Relaxed surfaces of Cu2MgSiSSe3 (Pmn21)

Miller indices refer to the conventional cell with roughly a = 7.8 Å, b = 6.6 Å, c = 6.4 Å. A slab's termination, or an adsorbate's site, needn't be the most stable one. Unless it was free, the lattice is the bulk crystal's, which may come from another functional.

A (010) slab (8 Cu, 4 Mg, 4 S, 12 Se and 4 Si atoms), relaxed in r2SCAN+rVV10:
32
Lattice="6.4264 0 0 0 7.8427 0 0 0 25.4138" pbc="T T F"
Se 0.843 1.83 7.072
Se 0.843 6.013 7.072
Cu 3.031 2.025 7.87
Cu 3.031 5.818 7.87
Se 4.233 0 7.964
Si 0.121 0 8.223
Mg 0.082 3.921 8.366
S 4.003 3.921 8.511
S 0.73 0 10.3
Mg 3.207 0 10.356
Si 3.326 3.921 10.559
Se 1.042 3.921 10.728
Cu 0.075 1.831 11.455
Cu 0.075 6.011 11.455
Se 4.111 2.076 11.653
Se 4.111 5.767 11.653
Se 0.897 1.846 13.761
Se 0.897 5.997 13.761
Cu 3.288 2.09 13.959
Cu 3.288 5.753 13.959
Se 4.255 0 14.686
Si 0.112 0 14.855
S 3.944 3.921 15.114
Mg 6.42 3.921 15.058
S 0.79 0 16.903
Mg 3.295 0 17.048
Si 3.335 3.921 17.191
Se 1.02 3.921 17.449
Cu 6.244 1.897 17.543
Cu 6.244 5.946 17.543
Se 4.056 2.091 18.342
Se 4.056 5.751 18.342

A (110) slab (12 Cu, 6 Mg, 6 S, 18 Se and 6 Si atoms), relaxed in r2SCAN+rVV10:
48
Lattice="6.4264 0 0 0 10.2542 0 0 0 28.5324" pbc="T T F"
S 3.866 0.365 7.128
Se 0.936 7.98 7.617
Mg 6.026 10.081 8.015
Cu 3.144 8.732 8.062
Se 3.961 3.778 8.259
Si 3.297 1.676 8.715
Se 0.989 1.777 8.787
Cu 6.136 3.744 8.997
Se 4.29 7.244 9.484
Si 0.162 7.38 9.662
Se 1.009 5.318 10.109
Cu 3.456 5.04 10.213
Cu 0.059 0.687 10.741
Se 4.085 0.935 10.768
S 0.743 8.793 11.191
Mg 3.217 8.789 11.248
Mg 0.012 4.468 12.315
S 3.986 4.508 12.335
Se 0.903 2.062 12.607
Cu 3.286 2.368 12.578
Cu 0.097 8.073 13.234
Se 4.131 7.97 13.526
Si 3.331 5.859 13.875
Se 1.052 6.009 14.049
Se 4.266 1.246 14.483
Si 0.118 1.396 14.657
Se 0.918 9.539 15.007
Cu 3.31 9.436 15.299
Se 4.116 5.193 15.925
Cu 0.073 4.887 15.955
S 0.773 2.748 16.198
Mg 3.225 2.787 16.218
Mg 0.003 8.72 17.284
S 3.956 8.717 17.342
Se 0.872 6.32 17.764
Cu 3.273 6.568 17.792
Cu 0.243 2.215 18.319
Se 4.223 1.937 18.423
Si 3.375 10.129 18.87
Se 1.076 0.011 19.049
Cu 2.923 3.511 19.535
Se 4.202 5.478 19.746
Si 0.083 5.579 19.817
Se 0.747 3.477 20.273
Mg 2.813 7.429 20.517
Cu 6.357 8.777 20.471
Se 4.149 9.529 20.916
S 0.653 6.89 21.404

A (101) slab (24 Cu, 12 Mg, 12 S, 36 Se and 12 Si atoms), relaxed in r2SCAN+rVV10 with the first 40 atoms held:
96
Lattice="10.1394 0 0 0 13.2123 0 0 0 29.2323" pbc="T T F"
Se 10.004 1.059 11.5
Se 4.934 5.547 11.5
Se 10.004 7.665 11.5
Se 4.934 12.153 11.5
Mg 2.059 2.269 12.131
Mg 7.128 4.337 12.131
Mg 2.059 8.876 12.131
Mg 7.128 10.943 12.131
Se 6.47 2.008 12.934
Se 1.401 4.598 12.934
Se 6.47 8.615 12.934
Se 1.401 11.204 12.934
Cu 8.686 1.239 13.504
Cu 3.616 5.367 13.504
Cu 8.686 7.845 13.504
Cu 3.616 11.974 13.504
Se 3.109 1.059 14.158
Se 8.178 5.547 14.158
Se 3.109 7.665 14.158
Se 8.178 12.153 14.158
Si 5.022 2.192 14.701
Si 10.092 4.414 14.701
Si 5.022 8.798 14.701
Si 10.092 11.02 14.701
S 9.684 2.365 15.198
S 4.615 4.241 15.198
S 9.684 8.971 15.198
S 4.615 10.847 15.198
Cu 1.402 1.239 15.844
Cu 6.472 5.367 15.844
Cu 1.402 7.845 15.844
Cu 6.472 11.974 15.844
Se 5.931 1.059 16.471
Se 0.861 5.547 16.471
Se 5.931 7.665 16.471
Se 0.861 12.153 16.471
Mg 8.125 2.269 17.102
Mg 3.055 4.337 17.102
Mg 8.125 8.876 17.102
Mg 3.055 10.943 17.102
Se 0.067 7.926 7.818
Se 5.137 11.892 7.818
Se 0.337 2.521 7.881
Se 5.407 4.085 7.881
Mg 5.107 1.423 8.258
Mg 0.037 5.183 8.258
Cu 2.063 8.191 8.981
Cu 7.132 11.628 8.981
Cu 2.057 1.29 9.072
Cu 7.127 5.316 9.072
Se 6.903 7.658 9.051
Se 1.833 12.16 9.051
Se 7.377 0.908 9.241
Se 2.308 5.699 9.241
Si 8.916 8.493 9.628
Si 3.847 11.325 9.628
Si 9.162 2.235 9.701
Si 4.093 4.371 9.701
S 3.597 9.203 10.137
S 8.667 10.616 10.137
S 3.671 2.289 10.258
S 8.741 4.317 10.258
Cu 5.621 1.158 10.909
Cu 0.552 5.448 10.909
Cu 5.39 7.954 10.87
Cu 0.321 11.865 10.87
Se 2.438 8.606 17.908
Se 7.508 11.213 17.908
Se 2.406 1.998 17.976
Se 7.476 4.608 17.976
Cu 4.713 8.004 18.496
Cu 9.783 11.814 18.496
Cu 4.737 1.389 18.581
Cu 9.807 5.217 18.581
Se 9.176 0.985 18.989
Se 4.107 5.621 18.989
Se 9.27 7.567 19.039
Se 4.201 12.251 19.039
Si 1.028 8.665 19.726
Si 6.097 11.153 19.726
Si 0.932 2.155 19.765
Si 6.001 4.452 19.765
Cu 7.113 1.109 20.245
Cu 2.043 5.497 20.245
S 5.685 9.107 20.243
S 0.616 10.712 20.243
Cu 7.321 7.618 20.318
Cu 2.251 12.2 20.318
S 5.449 2.521 20.386
S 0.38 4.085 20.386
Mg 4.367 7.186 21.115
Mg 9.437 12.632 21.115
Se 1.847 7.549 21.534
Se 6.917 12.269 21.534
Se 1.458 0.851 21.572
Se 6.527 5.755 21.572

A (120) slab (16 Cu, 8 Mg, 8 S, 24 Se and 8 Si atoms), relaxed in r2SCAN+rVV10:
64
Lattice="6.4264 0 0 0 17.0197 0 0 0 27.4822" pbc="T T F"
Se 0.912 16.388 7.129
S 3.872 2.037 7.464
Cu 3.111 16.993 7.786
Mg 6.037 1.267 8.162
Se 0.882 13.005 8.56
Se 4.268 15.098 8.598
Si 0.167 15.128 8.867
Si 3.299 2.827 9.367
Cu 3.068 13.22 9.363
Se 0.991 2.915 9.474
Se 3.969 4.964 9.566
Se 0.884 9.275 10.134
Cu 6.158 4.761 10.244
Mg 0.099 11.658 10.596
S 4.028 11.739 10.718
S 0.722 16.063 10.746
Cu 3.074 9.729 10.817
Mg 3.205 16.066 10.793
Cu 0.065 1.242 10.975
Se 4.085 1.474 11.084
Se 1.01 6.014 11.727
Cu 3.449 5.636 11.798
Se 4.281 7.948 11.755
Si 0.139 8.128 11.951
Cu 0.095 14.85 12.544
Si 3.344 12.568 12.589
Se 1.062 12.649 12.731
Se 4.129 14.698 12.813
Se 0.905 2.08 13.136
Cu 3.296 2.353 13.223
Mg 0.034 4.516 13.574
S 3.995 4.465 13.637
S 0.782 8.941 13.846
Mg 3.247 8.89 13.909
Cu 0.083 11.053 14.259
Se 4.119 11.326 14.346
Se 0.915 15.728 14.669
Se 4.276 0.757 14.751
Si 0.131 0.838 14.893
Cu 3.309 15.576 14.938
Si 3.352 5.278 15.532
Se 1.068 5.458 15.728
Cu 0.236 7.77 15.684
Se 4.223 7.392 15.755
Se 0.872 11.932 16.398
Cu 3.278 12.164 16.508
Cu 6.287 3.677 16.666
S 3.935 14.362 16.736
Mg 6.418 14.359 16.689
S 0.815 1.667 16.764
Mg 3.312 1.748 16.886
Cu 2.945 8.645 17.238
Se 4.097 4.131 17.348
Se 0.755 8.441 17.916
Se 4.204 10.49 18.008
Cu 6.281 0.186 18.119
Si 0.086 10.578 18.115
Si 3.38 15.297 18.616
Se 4.095 0.401 18.922
Se 1.055 15.328 18.884
Mg 2.823 12.139 19.321
Cu 6.324 13.432 19.696
S 0.658 11.369 20.018
Se 4.125 14.038 20.353

A (113) slab (24 Cu, 12 Mg, 12 S, 36 Se and 12 Si atoms), relaxed in r2SCAN+rVV10 with the first 35 atoms held:
96
Lattice="10.2542 0 0 2.5136 16.4637 0 0 0 26.008" pbc="T T F"
Se 10.798 10.399 10.852
Cu 4.723 16.257 10.959
Mg 5.718 7.49 11.104
Se 7.218 9.535 11.365
Se 8.177 0.675 11.484
Si 11.356 14.949 11.551
Cu 1.87 6.28 11.699
Se 3.334 8.235 11.769
Cu 7.898 13.795 12.003
Se 6.807 15.944 12.138
Si 8.667 5.153 12.214
S 9.987 6.847 12.195
Se 3.226 14.975 12.402
Mg 4.051 12.526 12.459
Cu 5.045 3.818 12.743
Se 6.542 5.747 12.824
S 10.036 13.758 12.755
Cu 10.722 11.605 12.931
Mg 1.462 2.839 13.077
Se 2.962 4.883 13.337
Si 7.1 10.298 13.523
Se 6.434 12.487 13.457
Cu 7.869 1.629 13.671
Se 9.333 3.583 13.742
Cu 3.642 9.143 13.975
Se 2.551 11.292 14.11
Si 4.411 0.501 14.187
S 5.731 2.195 14.167
Mg 10.049 7.875 14.432
Se 9.225 10.323 14.374
S 5.78 9.106 14.727
Cu 3.303 15.63 14.715
Se 2.286 1.095 14.796
Cu 6.466 6.953 14.904
Mg 9.974 14.651 15.049
Se 5.99 10.073 7.167
Se 3.053 2.484 7.356
Se 9.046 1.483 7.508
Mg 1.156 0.998 7.933
Se 2.339 8.924 8.105
Si 6.961 8.46 8.222
Se 9.188 8.298 8.291
S 8.169 16.247 8.305
Cu 10.396 16.21 8.433
S 5.819 6.707 8.716
Cu 3.696 7.138 8.667
Se 4.627 15.09 8.68
Si 6.825 14.863 9.01
Si 2.873 3.186 9.432
Mg 10.101 6.158 9.373
Se 11.387 14.193 9.368
Se 2.253 5.407 9.468
Cu 5.985 10.331 9.5
Cu 3.328 13.28 9.45
Cu 6.509 4.827 9.581
Cu 9.581 1.826 9.804
Se 7.263 12.832 9.785
Se 8.698 4.182 10.128
Si 2.627 9.719 10.132
S 4.036 11.385 10.247
Mg 9.738 12.54 10.256
Se 4.97 3.243 10.422
Mg 5.795 0.846 10.545
S 1.514 1.981 10.678
Cu 9.326 8.46 10.729
Se 8.951 0.228 15.3
Se 2.202 7.82 15.344
Si 2.737 5.587 15.545
Se 7.526 15.271 15.592
Cu 6.146 13.128 15.777
Cu 9.614 4.35 16.039
S 4.057 14.018 16.118
Se 4.939 5.401 16.189
Se 8.552 6.775 16.163
Si 2.735 12.32 16.207
Se 10.735 12.736 16.632
Mg 5.61 2.876 16.652
S 1.421 4.626 16.844
Cu 9.152 10.748 16.903
Mg 5.759 10.306 17.039
Cu 1.737 9.169 17.21
Mg 4.946 16.318 17.233
Cu 2.078 2.607 17.358
Se 8.043 3.217 17.435
Cu 5.595 0.014 17.543
Si 8.796 1.073 17.505
Se 7.339 12.158 17.512
Cu 5.641 7.028 17.551
Si 8.469 8.549 17.602
Se 3.346 10.838 17.779
Cu 10.441 14.527 17.953
Se 4.078 1.649 18.278
S 10.191 9.353 18.428
Se 0.571 1.069 18.479
S 9.977 16.428 18.764
Se 6.609 8.559 18.877

A (012) slab (16 Cu, 8 Mg, 8 S, 24 Se and 8 Si atoms), relaxed in r2SCAN+rVV10 with the first 24 atoms held:
64
Lattice="7.8427 0 0 0 14.6923 0 0 0 25.4416" pbc="T T F"
Cu 1.846 1.132 10.753
Cu 5.997 1.132 10.753
S 0 2.441 10.87
Se 3.921 2.245 11.283
Se 2.097 8.678 11.576
Se 5.746 8.678 11.576
Cu 2.076 6.25 11.837
Cu 5.767 6.25 11.837
Mg 3.921 12.636 12.22
Si 0 12.754 12.285
Se 1.824 14.119 12.503
Se 6.018 14.119 12.503
S 3.921 5.533 12.939
Se 0 5.979 13.04
Mg 0 3.431 13.124
Si 3.921 3.41 13.257
Cu 1.846 9.883 13.643
Cu 5.997 9.883 13.643
S 0 11.193 13.759
Se 3.921 10.997 14.172
Se 2.097 2.738 14.465
Se 5.746 2.738 14.465
Cu 2.076 0.309 14.726
Cu 5.767 0.309 14.726
Se 0 3.375 7.233
S 3.921 2.748 7.258
S 0 8.759 7.757
Se 3.921 8.257 8.272
Si 3.921 1.077 8.373
Cu 1.606 7.451 8.377
Cu 6.236 7.451 8.377
Mg 0 1.28 8.454
Se 2.07 14.498 8.549
Se 5.773 14.498 8.549
Mg 3.921 4.012 9.324
Si 0 4.123 9.306
Cu 2.124 12.414 9.549
Cu 5.719 12.414 9.549
Se 1.836 5.44 9.636
Se 6.006 5.44 9.636
Mg 0 9.162 10.092
S 3.921 11.373 10.103
Se 0 11.774 10.211
Si 3.921 9.188 10.296
Si 0 6.642 15.24
Mg 3.921 6.303 15.322
Se 1.881 7.967 15.264
Se 5.962 7.967 15.264
Se 0 0.194 15.84
S 3.921 14.376 15.786
Mg 0 12.307 16.037
Si 3.921 12.267 16.163
Cu 1.772 9.798 16.546
Cu 6.07 9.798 16.546
S 0 5.288 16.836
Mg 3.921 2.032 16.934
Cu 1.651 3.716 16.858
Cu 6.192 3.716 16.858
Se 3.921 4.734 17.218
Si 0 1.827 17.429
Se 2.095 11.807 17.497
Se 5.748 11.807 17.497
Se 1.869 2.018 18.595
Se 5.974 2.018 18.595

A (301) slab (20 Cu, 10 Mg, 10 S, 30 Se and 10 Si atoms), relaxed in r2SCAN+rVV10 with the first 28 atoms held:
80
Lattice="6.6061 0 0 0 20.8134 0 0 0 25.9713" pbc="T T F"
Se 5.547 1.382 10.871
Se 1.059 11.789 10.871
Si 2.192 5.883 11.304
Si 4.414 16.29 11.304
S 4.241 5.288 11.547
S 2.365 15.694 11.547
Cu 1.239 9.674 12.003
Cu 5.367 20.081 12.003
Se 5.547 8.915 12.335
Se 1.059 19.322 12.335
Mg 4.337 3.008 12.474
Mg 2.269 13.415 12.474
Se 2.008 2.047 12.865
Se 4.598 12.454 12.865
Cu 5.367 6.611 13.001
Cu 1.239 17.018 13.001
Se 1.059 5.836 13.293
Se 5.547 16.243 13.293
Si 4.414 10.337 13.726
Si 2.192 20.744 13.726
S 2.365 9.741 13.968
S 4.241 20.148 13.968
Cu 1.239 3.721 14.425
Cu 5.367 14.128 14.425
Se 5.547 2.963 14.756
Se 1.059 13.369 14.756
Mg 2.269 7.462 14.895
Mg 4.337 17.869 14.895
Se 1.216 10.117 7.356
Se 5.39 20.523 7.356
Se 4.854 3.197 7.585
Se 1.752 13.604 7.585
Se 4.979 7.264 7.998
Se 1.627 17.671 7.998
Cu 0.832 0.305 8.089
Cu 5.774 10.712 8.089
Si 4.565 1.337 8.744
Cu 0.411 8.337 8.672
Si 2.041 11.744 8.744
Cu 6.195 18.744 8.672
Cu 6.591 5.892 8.81
Cu 0.015 16.298 8.81
Mg 3.977 5.045 8.991
Mg 2.629 15.452 8.991
S 2.523 0.765 9.301
S 4.084 11.172 9.301
Se 1.457 4.417 9.715
Se 5.149 14.824 9.715
Mg 4.375 8.817 9.984
Mg 2.231 19.224 9.984
Se 1.98 7.993 10.445
Se 4.626 18.4 10.445
Cu 1.205 2.11 10.555
Cu 5.402 12.517 10.555
Se 4.615 6.535 15.279
Se 1.991 16.941 15.279
Cu 5.261 0.695 15.558
Cu 1.345 11.102 15.558
Se 5.546 10.303 15.719
Se 1.06 20.71 15.719
Si 4.535 4.431 16.257
Si 2.071 14.838 16.257
S 2.43 3.863 16.382
S 4.176 14.269 16.382
Mg 2.694 1.531 16.768
Mg 3.912 11.938 16.768
Cu 5.001 8.283 16.97
Cu 1.605 18.69 16.97
Se 0.963 7.496 17.145
Se 5.644 17.903 17.145
Cu 0.9 5.143 17.323
Cu 5.707 15.55 17.323
Se 4.662 0.5 17.914
Si 2.689 8.777 17.917
Se 1.944 10.906 17.914
Si 3.917 19.183 17.917
Se 5.514 4.292 18.211
Se 1.093 14.699 18.211
S 4.21 8.106 19.055
S 2.396 18.513 19.055

A (213) slab (24 Cu, 12 Mg, 12 S, 36 Se and 12 Si atoms), relaxed in r2SCAN+rVV10 with the first 35 atoms held:
96
Lattice="12.1016 0 0 -2.1299 15.2163 0 0 0 25.072" pbc="T T F"
S 8.232 12.919 10.679
Se 8.866 9.305 10.776
Se 9.754 1.531 10.902
Se 9.253 5.615 11.018
Mg 0.99 7.946 10.974
Cu 0.46 11.988 11.041
Si 2.071 0.408 11.088
Cu 1.376 4.241 11.147
Se 2.168 10.243 11.101
S 1.401 14.049 11.07
Se 3.056 2.469 11.226
Se 2.813 6.18 11.213
Mg 6.367 8.925 11.313
Cu 6.06 12.642 11.267
Si 7.532 1.264 11.384
Cu 6.976 4.894 11.373
S 6.755 2.934 12.488
Se 5.259 14.536 12.584
Se 6.148 6.763 12.71
Cu 11.085 2.003 12.849
Se 5.647 10.846 12.826
Mg 9.486 13.178 12.782
Se 0.692 0.258 12.909
S -0.075 4.064 12.878
Si 10.567 5.639 12.896
Se -0.55 7.701 13.034
Cu 9.872 9.472 12.955
Se -0.793 11.411 13.021
Cu 4.584 2.657 13.075
Mg 2.76 14.156 13.121
Si 3.926 6.495 13.192
Cu 3.37 10.126 13.181
S 3.149 8.165 14.296
Se 3.783 4.551 14.393
Se 2.541 11.994 14.518
Se 2.979 6.456 6.812
Se 7.603 15.097 7.135
Se 7.985 7.294 7.213
Se 3.788 0.519 7.346
Se 2.215 10.671 7.362
S 8.852 3.803 7.586
Se 7.893 10.994 7.567
Cu 8.523 1.655 7.972
Mg 6.495 13.096 8.04
Cu 2.035 1.882 8.208
Si 7.585 5.347 8.209
Si 1.423 6.049 8.237
Cu 6.713 9.019 8.206
Cu 0.486 9.44 8.367
Mg 0.296 13.727 8.387
Se 0.787 3.898 8.762
S -0.118 7.385 8.845
Mg 4.558 2.446 9.039
Se -0.834 11.423 9.03
Cu 3.661 6.753 9.059
Si 3.446 10.51 9.193
Cu 2.731 14.525 9.235
Se 0.67 0.195 9.301
Se 5.641 4.957 9.269
S 4.845 8.822 9.323
Se 6.608 0.989 9.368
Cu 8.734 7.286 9.432
Cu 8.211 14.844 9.408
Si 9.01 11.259 9.509
Se 4.416 12.595 9.47
Mg 10.317 3.704 9.556
Mg 8.002 3.224 14.626
Se 4.147 0.832 14.652
Se 9.171 5.564 14.716
S 8.4 9.225 14.667
Si 6.962 10.829 14.749
Se 9.832 1.398 14.808
Se 7.78 13.017 14.765
Cu 7.222 7.171 14.855
Cu 5.865 14.783 14.912
Cu 1.054 7.884 15
Cu 1.674 0.046 15.09
Mg 1.215 4.437 15.109
Si 0.304 11.711 15.071
Mg 10.554 8.049 15.63
Cu 9.786 13.168 15.781
Si 6.034 0.88 15.879
Cu 5.48 4.88 15.979
Mg 4.918 8.324 16.033
Cu 4.244 12.549 16.055
Se 1.113 2.074 16.343
Se 0.22 9.821 16.299
S -0.263 13.375 16.298
Si 11.018 2.379 16.471
Cu 10.677 4.78 16.61
Se 5.681 10.713 16.602
Se 6.554 2.884 16.709
Se 0.334 6.297 16.656
S 4.801 14.501 16.88
Se 6.436 6.681 17.034
S 10.055 3.205 18.041
